Relaxed structures: amorphous SiO2/HfO2 with an oxide layer of 75% Tb and 25% Po

Each slab has the added oxide between SiO2 below and HfO2 above. Learned potentials melted, quenched and relaxed it. DFT then relaxed only its middle, for up to 12 steps.

A slab (Hf24O109Po2Si24Tb6), relaxed in r2SCAN:
165
Lattice="10.5 0 0 0 10.5 0 0 0 30" pbc="T T F"
O 8.393 4.509 5.426
O 8.244 7.063 5.416
O 7.973 9.884 5.501
O 0.347 5.81 5.638
O 7.394 2.097 5.769
O 5.726 4.216 5.901
O 3.001 4.612 5.93
Si 9.213 5.822 5.953
O 9.852 1.128 6.105
Si 7.237 3.66 6.205
Si 8.248 0.815 6.277
O 0.649 3.451 6.348
Si 8.273 8.459 6.258
Si 1.443 4.853 6.441
O 4.195 2.248 6.538
Si 4.308 3.884 6.625
O 9.821 8.393 6.694
Si 0.405 1.994 6.985
O 1.873 1.411 7.236
O 1.326 9.439 7.505
Si 3.43 1.327 7.625
O 9.158 5.789 7.58
O 7.431 8.527 7.673
O 3.8 10.243 7.73
O 7.784 0.582 7.831
O 7.485 3.846 7.818
O 1.698 5.361 7.971
Si 0.031 8.687 8.097
O 4.382 4.26 8.229
O 3.086 7.684 8.292
O 10.147 2.132 8.38
Si 2.68 9.255 8.352
Si 8.338 4.94 8.676
Si 7.905 9.722 8.712
Si 1.965 6.646 8.911
O 0.535 7.417 8.968
O 9.495 9.501 9.041
O 3.798 1.893 9.097
Si 4.376 3.337 9.575
O 7.394 5.912 9.558
O 9.371 4.202 9.685
Si 10.054 2.712 9.912
O 2.348 9.439 9.941
O 6.997 9.712 10.044
O 2.304 6.683 10.495
O 8.947 1.681 10.581
O 5.629 2.903 10.575
O 3.666 4.152 10.817
O 0.759 2.797 10.977
Si 7.277 6.323 11.109
Si 2.303 8.26 11.09
O 8.094 7.728 11.397
O 5.732 6.624 11.491
Si 7.319 9.169 11.532
O 3.702 8.398 11.843
Si 4.691 3.352 11.91
O 7.955 5.143 11.998
O 1.011 8.432 12
Si 8.784 1.351 12.141
O 8.29 10.247 12.27
Si 5.006 7.732 12.458
O 6.082 8.957 12.529
Po 0.43 5.732 12.634
O 3.735 2.387 12.709
O 7.808 2.47 12.759
O 5.745 4.086 12.926
O 10.115 1.144 13.025
Tb 1.588 2.284 13.059
Si 7.372 4.013 13.053
O 2.302 6.003 13.313
Tb 10.263 9.386 13.444
O 0.291 4.032 13.748
O 9.905 6.986 13.829
O 4.641 7.075 13.876
O 1.805 0.205 14.356
O 7.908 4.419 14.498
Si 3.152 6.745 14.51
O 2.415 8.151 14.831
Si 1.792 9.507 15.458
O 8.365 0.818 15.634
O 5.07 2.104 15.627
Tb 8.636 6.383 15.641
O 0.167 9.212 15.595
O 3.357 5.774 15.745
Tb 9.483 2.813 15.981
Po 5.768 4.155 16.006
O 1.969 3.173 16.084
O 5.714 9.71 16.135
O 6.503 6.276 16.238
O 8.172 8.38 16.422
Hf 6.484 0.97 16.602
Tb 3.207 1.464 16.693
O 7.262 3.006 16.859
O 9.149 4.815 16.942
O 2.396 9.855 16.89
Hf 9.308 10.016 17.044
Hf 6.173 8.067 17.099
O 10.427 1.268 17.334
Hf 2.48 4.742 17.301
O 4.566 4.211 17.651
O 1.57 6.38 17.926
O 7.744 0.352 18.166
O 5.09 1.117 18.188
O 4.459 7.947 18.201
O 0.539 3.957 18.394
O 10.111 8.861 18.512
O 2.604 1.851 18.787
Tb 1.9 8.452 18.756
Hf 8.721 4.512 18.888
O 6.877 5.015 18.973
O 6.977 8.317 18.968
Hf 0.594 1.93 19.217
O 3.036 4.764 19.381
O 8.922 2.551 19.506
O 9.622 6.147 19.646
Hf 5.045 4.793 19.807
Hf 4.155 1.171 19.927
O 3.453 9.776 19.879
Hf 1.171 5.14 19.964
Hf 8.816 8.098 19.96
Hf 5.103 8.535 20.006
Hf 7.609 1.049 20.068
O 0.79 0.235 20.237
O 5.515 2.89 20.384
O 5.306 6.642 20.532
O 1.675 7.05 20.532
O 5.857 10.415 20.632
O 1.118 3.184 20.699
O 8.644 10.107 20.672
O 7.648 7.567 21.526
O 10.049 8.383 21.68
O 9.584 4.534 21.947
O 4.356 4.908 22.064
Hf 0.281 10.438 22.138
O 4.373 1.528 22.224
O 6.986 1.526 22.173
O 9.693 1.63 22.201
O 6.884 4.973 22.182
O 4.423 8.378 22.188
O 1.601 5 22.407
Hf 0.932 6.997 22.389
Hf 5.863 3.254 22.559
Hf 5.969 6.788 22.589
O 1.673 1.342 22.731
Hf 0.531 3.199 22.666
O 1.695 8.945 22.936
Hf 5.77 10.467 22.902
Hf 8.544 8.209 23.261
O 6.569 8.736 23.391
Hf 8.455 4.901 23.585
O 9.848 6.634 23.597
Hf 8.323 1.588 23.738
Hf 3.149 5.003 23.709
O 9.283 10.109 23.7
Hf 3.389 8.35 23.846
Hf 3.249 1.724 23.87
O 4.496 3.324 24.1
O 7.217 3.34 24.067
O 4.574 6.616 24.108
O 7.418 6.575 24.087
O 9.692 3.257 24.219
O 2.12 6.759 24.15
O 2.018 3.333 24.271
O 3.95 10.305 24.294
O 6.707 0.645 24.477

A slab (Hf24O109Po2Si24Tb6), relaxed in r2SCAN:
165
Lattice="10.5 0 0 0 10.5 0 0 0 29" pbc="T T F"
O 4.413 2.258 5.136
O 3.94 5.146 5.187
O 2.058 3.404 5.325
O 4.41 7.723 5.441
O 5.436 10.142 5.528
O 2.868 0.084 5.597
O 1.858 6.798 5.596
O 9.622 7.086 5.645
Si 3.628 3.621 5.67
O 0.536 1.276 5.834
O 7.02 7.79 5.802
Si 4.308 0.776 5.885
Si 3.434 6.524 5.923
O 0.703 9.109 6.015
Si 5.616 8.594 6.092
O 10.113 3.799 6.166
Si 0.883 2.815 6.254
O 7.891 5.193 6.275
Si 0.564 7.515 6.272
Si 1.424 10.497 6.334
Si 8.194 6.815 6.396
Si 8.693 3.921 6.939
O 8.135 2.381 6.987
O 3.928 3.719 7.259
O 4.317 1.161 7.477
O 3.536 6.479 7.532
O 5.439 8.671 7.708
O 1.507 2.741 7.771
O 0.491 7.145 7.869
O 1.609 0.13 7.956
O 6.822 0.281 8.005
O 8.406 7.182 7.976
Si 4.563 2.6 8.214
Si 7.302 1.797 8.271
O 6.127 2.892 8.312
O 8.848 4.271 8.5
Si 1.221 1.483 8.758
Si 9.74 7.282 8.915
Si 6.03 9.64 8.859
Si 3.093 6.384 9.065
O 10.219 1.502 9.33
O 2.189 5.178 9.553
O 4.111 2.798 9.74
O 7.848 1.877 9.805
O 2.414 7.781 9.762
O 4.91 10.317 9.802
O 9.927 8.54 9.936
O 7.047 8.863 9.871
Si 8.754 4.727 10.014
O 9.741 6.035 9.993
O 4.472 6.66 10.032
O 2.078 1.354 10.116
Si 9.277 1.967 10.581
O 7.31 5.071 10.613
Si 3.164 2.24 10.898
O 9.61 3.608 10.854
Si 3.492 7.563 10.996
Si 4.734 10.284 11.409
Tb 1.105 5.256 11.461
Si 7.112 8.711 11.477
Si 10.168 8.623 11.568
O 2.397 3.291 11.822
O 3.884 8.952 11.764
O 4.021 1.164 11.858
O 6.577 7.269 11.935
O 9.298 1.225 11.974
Si 6.95 5.659 12.117
O 2.844 6.626 12.116
O 6.231 9.993 12.065
O 8.594 8.936 12.153
O 0.764 9.617 12.204
O 0.031 7.216 12.278
O 5.94 4.8 13.028
O 8.32 5.564 12.984
Po 1.203 0.997 13.476
O 1.447 5.166 13.699
Tb 1.868 7.92 13.728
Tb 7.974 0.645 13.885
Po 3.151 4.209 13.98
Tb 8.894 7.349 14.309
O 7.752 2.661 14.396
O 2.433 10.142 14.357
O 10.201 0.618 14.663
Hf 7.333 4.519 14.674
O 2.28 2.528 14.82
O 3.689 7.819 14.925
O 5.932 10.475 14.918
O 6.679 6.699 14.988
O 0.291 8.007 15.107
O 8.365 9.297 15.313
Hf 4.223 9.841 15.544
O 9.003 5.492 15.588
O 3.48 4.961 15.812
Hf 4.979 6.6 15.954
O 6.154 4.404 16.28
Tb 10.473 9.678 16.53
O 5.261 8.534 16.666
Hf 7.073 9.521 16.867
O 3.753 0.627 17.013
O 1.116 1.009 17.243
Tb 2.665 2.692 17.183
Si 9.344 5.594 17.174
O 10.168 4.26 17.568
O 6.369 0.687 17.672
O 10.119 6.937 17.71
O 8.788 10.411 17.752
O 4.872 6.053 17.921
O 7.923 5.633 17.998
Hf 6.097 4.354 18.256
O 4.676 2.939 18.393
O 7.157 8.323 18.469
O 1.122 9.199 18.576
O 7.891 3.109 18.844
Hf 4.609 0.572 18.937
O 1.29 2.862 19.004
Hf 7.839 1.132 19.096
O 4.41 9.101 19.132
Hf 1.051 0.696 19.171
Hf 10.004 3.588 19.391
Hf 0.716 7.461 19.462
Hf 8.101 7.06 19.554
Hf 4.499 7.235 19.564
O 2.643 6.584 19.84
O 9.743 1.325 19.905
O 2.846 0.734 19.954
O 9.844 5.562 20.028
O 6.24 5.987 20.038
O 6.241 0.616 20.122
O 9.581 8.284 20.056
O 0.972 2.01 21.699
O 4.473 2.008 21.697
O 7.974 2.008 21.697
O 0.972 7.261 21.706
O 4.472 7.259 21.701
O 7.977 7.257 21.704
O 0.975 4.735 21.899
O 4.473 4.734 21.897
O 7.976 4.733 21.897
O 0.975 9.983 21.896
O 4.475 9.982 21.894
O 7.979 9.981 21.896
Hf 2.725 0.597 22.182
Hf 6.227 0.596 22.181
Hf 9.726 0.597 22.183
Hf 2.724 5.849 22.189
Hf 6.226 5.846 22.188
Hf 9.725 5.849 22.191
Hf 0.974 3.261 23.285
Hf 4.474 3.259 23.282
Hf 7.975 3.259 23.283
Hf 0.975 8.513 23.289
Hf 4.476 8.512 23.285
Hf 7.977 8.511 23.287
O 2.727 1.966 23.652
O 6.225 1.967 23.651
O 9.722 1.965 23.655
O 2.724 4.407 23.712
O 6.225 4.407 23.71
O 9.725 4.406 23.713
O 2.73 7.218 23.661
O 6.222 7.218 23.656
O 9.723 7.216 23.665
O 2.724 9.659 23.709
O 6.227 9.659 23.708
O 9.727 9.658 23.712

A slab (Hf24O109Po2Si24Tb6), relaxed in r2SCAN:
165
Lattice="10.5 0 0 0 10.5 0 0 0 29" pbc="T T F"
O 0.461 9.756 5.027
O 0.655 1.933 5.132
O 9.621 7.134 5.222
O 3.019 0.403 5.46
O 9.746 4.379 5.526
Si 1.363 0.512 5.636
Si 9.87 8.713 5.721
O 8.379 9.39 5.71
Si 10.28 2.947 6.117
O 5.738 10.232 6.139
Si 9.252 5.818 6.17
Si 4.124 10.233 6.517
O 7.651 5.815 6.575
O 3.642 8.702 6.578
O 8.962 2.128 6.655
O 4.944 6.432 6.653
Si 7.14 9.61 6.767
O 2.16 6.698 7.116
O 0.056 8.493 7.173
O 1.25 0.537 7.253
Si 3.674 7.267 7.288
O 0.745 3.134 7.433
Si 6.43 6.566 7.368
O 6.796 8.162 7.431
O 10.139 5.967 7.526
Si 0.728 7.141 7.769
O 7.773 0.113 7.881
O 4.055 0.388 8.011
Si 8.644 1.46 8.107
Si 0.999 1.764 8.289
O 10.072 1.247 8.889
O 6.143 5.999 8.889
O 3.961 7.389 8.884
O 7.966 2.491 9.166
O 2.234 1.765 9.312
Si 3.141 0.388 9.376
O 0.816 7.441 9.361
O 2.114 9.662 9.649
Si 5.01 6.624 9.865
Si 1.059 8.674 10.393
O 4.154 0.403 10.605
O 4.203 5.431 10.556
Si 8.6 2.737 10.651
O 10.089 3.465 10.713
O 10.201 9.49 10.791
O 5.708 7.613 10.916
O 7.582 9.527 11.065
O 7.424 3.58 11.408
O 8.854 1.316 11.463
O 2.17 4.162 11.595
Si 8.974 10.155 11.625
O 1.62 8.022 11.758
Si 0.751 3.413 11.898
Si 3.617 4.87 11.95
Si 6.521 8.6 11.905
Si 4.666 0.456 12.127
O 5.782 1.6 12.135
O 1.243 1.864 12.16
Si 6.325 3.069 12.537
O 4.904 3.965 12.508
O 5.389 9.578 12.576
O 3.128 6.157 12.832
O 7.369 7.864 13.038
Si 1.833 7.127 13.106
O 3.442 0.718 13.162
O 9.154 10.035 13.237
O 10.425 3.75 13.26
Si 2.095 1.535 13.54
O 0.492 6.334 13.577
O 7.312 2.747 13.802
Tb 9.426 1.745 13.919
Tb 8.805 6.502 13.945
O 6.953 5.373 14.198
O 2.124 8.143 14.334
O 0.979 0.748 14.387
O 2.454 2.9 14.356
O 4.344 5.115 14.804
Si 5.716 5.979 15.04
O 5.46 7.575 15.126
Po 7.509 9.45 15.346
Tb 0.592 4.489 15.414
O 8.944 8.112 15.445
Tb 0.506 9.405 15.381
O 9.569 2.894 15.705
O 9.03 0.244 15.93
O 5.602 2.552 15.943
Tb 7.564 3.739 15.851
Po 3.89 3.497 15.988
O 9.231 5.512 16.072
Tb 3.496 7.903 16.076
O 2.26 5.876 16.338
O 2.413 9.868 16.314
O 6.065 5.43 16.513
O 7.051 9.533 17.36
O 0.364 9.587 17.78
O 0.609 4.342 17.865
O 0.622 1.584 18.022
O 3.967 1.599 18.033
O 4.057 4.363 18.035
O 4.19 9.547 17.979
Hf 2.294 0.226 18.109
Hf 9.37 0.516 18.108
O 7.51 1.544 18.088
O 7.592 4.291 18.071
O 0.495 6.901 18.144
O 4.066 6.904 18.105
Hf 9.305 5.612 18.226
O 7.564 6.832 18.205
Hf 2.226 5.651 18.349
Hf 5.722 0.389 18.364
Hf 5.849 5.577 18.483
Hf 0.587 3.001 19.538
Hf 0.427 8.311 19.527
O 9.093 9.498 19.48
Hf 3.983 2.959 19.618
Hf 7.599 2.97 19.6
Hf 7.529 8.229 19.607
Hf 4.047 8.279 19.6
O 2.227 9.39 19.611
O 9.371 4.18 19.748
O 2.283 4.158 19.804
O 5.894 9.465 19.792
O 5.804 4.101 19.858
O 2.306 1.629 20.035
O 5.746 1.61 20.018
O 9.334 1.644 19.95
O 2.303 6.933 20.025
O 9.296 6.959 20.049
O 5.755 6.93 20.065
O 0.541 2.801 21.704
O 4.038 2.803 21.701
O 7.54 2.804 21.702
O 0.544 8.054 21.698
O 4.041 8.053 21.699
O 7.544 8.055 21.698
O 0.54 0.275 21.898
O 4.04 0.276 21.894
O 7.543 0.278 21.896
O 0.538 5.526 21.898
O 4.041 5.526 21.897
O 7.539 5.526 21.896
Hf 2.29 1.39 22.186
Hf 5.791 1.391 22.183
Hf 9.292 1.391 22.187
Hf 2.29 6.64 22.182
Hf 5.79 6.641 22.183
Hf 9.288 6.64 22.184
Hf 0.539 4.054 23.288
Hf 4.04 4.053 23.286
Hf 7.538 4.054 23.286
Hf 0.54 9.302 23.285
Hf 4.04 9.304 23.284
Hf 7.541 9.305 23.284
O 2.29 2.758 23.659
O 5.79 2.757 23.656
O 9.291 2.759 23.659
O 2.29 5.199 23.709
O 5.79 5.2 23.711
O 9.287 5.2 23.712
O 2.29 8.008 23.653
O 5.793 8.01 23.654
O 9.291 8.009 23.655
O 2.291 10.449 23.711
O 5.79 10.45 23.708
O 9.29 10.451 23.713

A slab (Hf24O109Po2Si24Tb6), relaxed in r2SCAN:
165
Lattice="10.5 0 0 0 10.5 0 0 0 30" pbc="T T F"
O 3.448 8.718 5.455
O 0.634 7.739 5.61
O 6.03 9.548 5.585
O 8.596 8.468 5.944
O 4.009 0.845 6.052
O 7.993 0.663 6.217
Si 2.166 7.961 6.181
Si 4.506 9.771 6.167
O 9.42 3.087 6.335
O 9.349 5.873 6.427
O 2.666 6.396 6.407
Si 7.485 9.611 6.358
O 3.148 3.468 6.519
Si 9.773 7.464 6.5
O 10.472 0.589 6.601
Si 9.185 1.55 6.895
Si 3.411 1.947 7.114
Si 9.834 4.478 7.14
Si 2.521 4.906 7.115
O 0.948 4.583 7.289
O 1.863 9.152 7.296
Si 1.078 0.036 7.657
O 2.069 1.305 7.772
O 4.611 9.432 7.764
O 7.209 9.273 7.921
O 10.144 7.732 8.076
O 4.399 2.02 8.412
O 8.902 1.745 8.495
O 3.348 5.159 8.473
O 9.188 4.302 8.629
Si 5.838 8.989 8.719
O 0.243 10.16 8.997
O 5.655 7.423 9.107
Si 10.273 8.615 9.423
Si 9.47 2.918 9.504
Si 4.493 1.173 9.838
O 5.291 10.174 9.817
O 0.565 2.715 9.866
Si 3.498 5.356 10.045
O 8.885 8.811 10.212
O 2.899 6.822 10.313
O 0.533 7.593 10.38
O 2.968 1.403 10.454
O 2.842 4.013 10.639
O 5.051 5.477 10.576
Si 5.639 6.979 10.7
Si 1.951 2.677 10.763
O 8.615 2.896 10.89
O 5.53 1.701 11.019
O 7.184 7.128 11.288
Si 1.788 7.369 11.386
Si 8.095 8.497 11.562
O 7.176 9.814 11.613
O 4.84 7.988 11.689
Si 6.213 0.548 11.986
O 1.922 8.845 12.03
O 1.504 2.754 12.312
Si 8.214 2.788 12.456
O 1.75 6.205 12.472
O 7.236 1.494 12.87
O 8.904 8.272 12.95
O 5.072 10.364 12.923
O 7.406 3.992 13.103
Si 4.899 8.733 13.149
O 9.549 2.361 13.331
O 5.042 5.488 13.398
O 0.972 0.588 13.596
Si 0.703 2.165 13.575
Po 6.916 6.154 13.862
O 6.12 8.108 14.009
O 3.549 8.493 13.982
Hf 1.675 9.292 13.976
Tb 3.046 6.02 14.21
O 0.524 7.678 14.409
Tb 5.407 3.36 14.541
Si 9.489 8.176 14.519
O 0.974 2.841 14.989
Tb 8.577 1.117 15.232
O 9.697 9.664 15.167
O 8.427 7.292 15.384
O 3.675 4.285 15.468
O 6.5 5.158 15.59
O 4.214 1.675 15.673
O 6.852 2.279 15.774
O 7.048 10.085 15.916
O 1.951 9.655 16.025
O 3.418 6.997 16.106
Tb 2.442 2.6 16.589
Hf 5.676 0.869 16.702
O 9.495 1.126 17.139
Hf 7.56 8.579 17.172
Hf 0.292 10.078 17.242
Hf 3.192 8.486 17.327
Tb 7.941 5.093 17.442
Tb 4.545 5.493 17.372
O 9.53 8.397 17.547
O 4.749 9.686 17.62
O 6.594 6.981 17.776
O 2.639 4.349 17.928
O 1.343 1.162 18.062
O 6.145 4.262 18.214
O 5.832 1.577 18.48
O 1.58 8.89 18.49
O 8.542 3.307 18.613
O 3.771 7.076 18.694
O 7.226 9.706 18.787
Hf 10.187 1.966 19.195
O 1.155 6.286 19.228
O 8.791 6.281 19.174
Si 1.812 4.727 19.278
O 0.587 3.722 19.41
Hf 10.226 7.805 19.4
O 10.091 10.092 19.387
O 3.494 0.789 19.733
Po 6.855 2.954 19.784
Hf 5.076 10.146 19.768
Hf 1.902 10.306 20.28
O 8.62 1.568 20.398
Hf 7.289 6.818 20.446
O 2.863 5.03 20.463
Hf 2.75 7.075 20.488
O 3.602 8.908 20.518
Hf 8.125 10.156 20.562
O 6.374 5.115 20.837
O 8.85 8.236 20.797
O 6.207 8.492 20.831
O 6.218 0.886 20.87
O 0.821 1.364 20.872
O 1.09 8.313 20.91
O 2.199 3.172 22.534
O 7.449 3.162 22.535
O 2.202 6.66 22.529
O 7.451 6.664 22.532
O 2.201 10.163 22.533
O 7.452 10.158 22.534
O 4.924 3.161 22.728
O 10.172 3.166 22.725
O 4.926 6.661 22.725
O 10.175 6.664 22.722
O 4.926 10.16 22.725
O 10.177 10.166 22.727
Hf 0.79 1.417 23.018
Hf 6.04 1.411 23.018
Hf 0.792 4.915 23.015
Hf 6.041 4.913 23.017
Hf 0.792 8.412 23.013
Hf 6.044 8.411 23.018
Hf 3.455 3.163 24.116
Hf 8.706 3.163 24.118
Hf 3.457 6.66 24.113
Hf 8.709 6.662 24.115
Hf 3.457 10.16 24.116
Hf 8.707 10.161 24.117
O 2.163 1.418 24.487
O 4.603 1.409 24.541
O 7.412 1.412 24.488
O 9.854 1.414 24.543
O 2.164 4.918 24.491
O 4.606 4.911 24.541
O 7.415 4.915 24.488
O 9.856 4.913 24.541
O 2.165 8.412 24.485
O 4.606 8.411 24.542
O 7.416 8.413 24.491
O 9.857 8.412 24.538

A slab (Hf24O109Po2Si24Tb6), relaxed in r2SCAN:
165
Lattice="10.5 0 0 0 10.5 0 0 0 29" pbc="T T F"
O 6.463 9.793 5.117
O 0.962 0.732 5.171
O 8.982 10.395 5.178
O 3.79 0.089 5.399
O 9.45 2.54 5.419
O 8.366 7.775 5.355
O 7.145 3.904 5.498
O 9.337 5.275 5.728
Si 7.912 9.303 5.696
Si 9.97 1.032 5.778
O 4.889 5.607 5.801
O 4.597 8.189 5.845
Si 2.286 0.317 6.035
O 4.737 3.018 6.041
Si 5.062 9.721 5.955
Si 8.681 3.822 6.066
Si 5.747 4.28 6.233
Si 9.066 6.73 6.41
Si 4.341 6.861 6.706
O 0.046 7.358 6.74
O 1.889 9.407 6.746
O 2.49 1.681 6.908
O 2.732 6.909 7.051
Si 3.699 2.698 7.231
Si 1.471 7.931 7.304
O 7.829 9.237 7.33
O 9.979 0.842 7.394
O 5.452 10.163 7.494
O 8.748 3.639 7.686
O 8.011 6.479 7.669
O 3.157 4.156 7.771
O 6.177 4.528 7.784
O 5.326 6.929 8.016
O 4.516 2.015 8.45
O 0.675 4.201 8.41
Si 6.609 5.971 8.39
Si 6.807 9.943 8.384
O 7.688 0.787 8.729
Si 9.293 0.779 8.856
Si 9.771 3.64 8.941
O 1.25 8.378 8.859
Si 2.114 4.521 8.969
O 9.749 2.167 9.605
O 1.674 5.977 9.607
O 6.774 8.833 9.566
O 9.767 9.953 9.661
Si 4.42 1.506 9.989
O 6.802 5.854 9.998
O 5.631 0.436 10.133
Si 0.286 8.765 10.091
O 9.621 4.744 10.166
O 2.332 3.664 10.34
O 3.064 0.884 10.519
Si 0.271 5.896 10.513
O 10.015 7.323 10.466
Si 5.839 9.437 10.768
O 4.433 8.724 10.852
O 4.879 2.718 11.003
O 0.933 9.118 11.502
Si 6.943 5.793 11.591
Si 2.174 4.227 11.859
O 0.951 5.352 11.94
Tb 2.926 9.764 11.92
O 6.757 9.561 12.092
O 6.422 4.378 12.2
Si 4.968 3.653 12.266
O 3.693 4.706 12.268
O 8.386 5.986 12.288
O 6.065 6.949 12.33
O 8.072 1.94 12.701
O 1.734 3.098 12.935
Tb 8.154 8.28 12.99
Tb 8.837 3.906 13.308
O 4.169 8.576 13.485
O 3.398 0.642 13.733
O 4.874 2.923 13.74
Si 5.302 7.473 13.673
Si 8.273 1.071 14.025
O 8.752 10.019 14.249
Hf 2.813 2.329 14.385
O 6.473 8.345 14.513
O 9.418 2.033 14.725
O 4.778 6.354 14.699
Tb 4.976 10.145 14.921
O 6.9 1.134 14.984
O 7.371 4.145 14.991
O 10.348 4.553 15.016
O 8.693 6.905 15.156
Hf 5.849 2.885 15.592
Po 0.167 6.569 15.579
O 1.67 1.587 15.803
O 3.708 3.572 15.877
O 3.171 8.962 15.987
Hf 10.44 2.607 16.289
Hf 4.325 7.413 16.383
Tb 7.983 9.246 16.467
O 4.947 1.322 16.604
Hf 7.869 5.298 16.627
O 2.679 6.061 16.608
O 10.292 8.561 16.788
O 6.339 6.622 16.998
O 5.695 9.172 16.97
Tb 1.542 10.027 17.129
O 8.992 3.587 17.258
O 6.171 3.937 17.28
O 9.867 6.043 17.332
O 10.116 0.92 17.392
O 1.14 3.833 17.612
Po 3.039 4.395 17.613
O 7.457 0.315 18.177
Hf 5.387 0.403 18.37
O 4.231 7.286 18.41
O 8.152 8.111 18.431
O 1.634 8.127 18.601
O 3.332 10.278 18.554
O 7.934 5.342 18.795
Hf 10.111 7.708 18.843
Hf 6.346 7.363 18.896
Hf 9.7 4.156 19.131
Hf 9.149 0.895 19.211
Hf 6.494 3.867 19.272
O 5.383 2.185 19.51
O 8.082 2.718 19.514
Hf 3.275 8.552 19.532
O 10.239 9.605 19.616
O 0.053 2.381 19.7
O 0.107 5.896 19.741
O 5.456 9.172 19.69
O 5.612 5.7 19.775
O 9.274 0.626 21.339
O 9.274 4.121 21.339
O 9.277 7.619 21.336
O 4.021 0.62 21.353
O 4.022 4.109 21.36
O 4.024 7.607 21.352
O 1.299 0.622 21.548
O 6.545 0.621 21.537
O 6.547 4.12 21.542
O 1.302 7.622 21.543
O 6.548 7.618 21.533
O 1.3 4.12 21.552
Hf 0.184 2.372 21.831
Hf 5.427 2.369 21.838
Hf 0.185 5.872 21.827
Hf 5.43 5.868 21.838
Hf 0.186 9.371 21.828
Hf 5.431 9.368 21.83
Hf 2.767 0.618 22.939
Hf 8.015 0.622 22.922
Hf 2.765 4.117 22.944
Hf 8.019 4.122 22.924
Hf 2.767 7.617 22.937
Hf 8.018 7.621 22.919
O 4.058 2.362 23.317
O 9.306 2.375 23.296
O 4.057 5.866 23.312
O 9.306 5.875 23.291
O 4.058 9.363 23.301
O 9.306 9.372 23.289
O 1.615 2.369 23.368
O 6.867 2.371 23.358
O 1.614 5.872 23.364
O 6.867 5.875 23.358
O 1.616 9.369 23.365
O 6.867 9.371 23.351
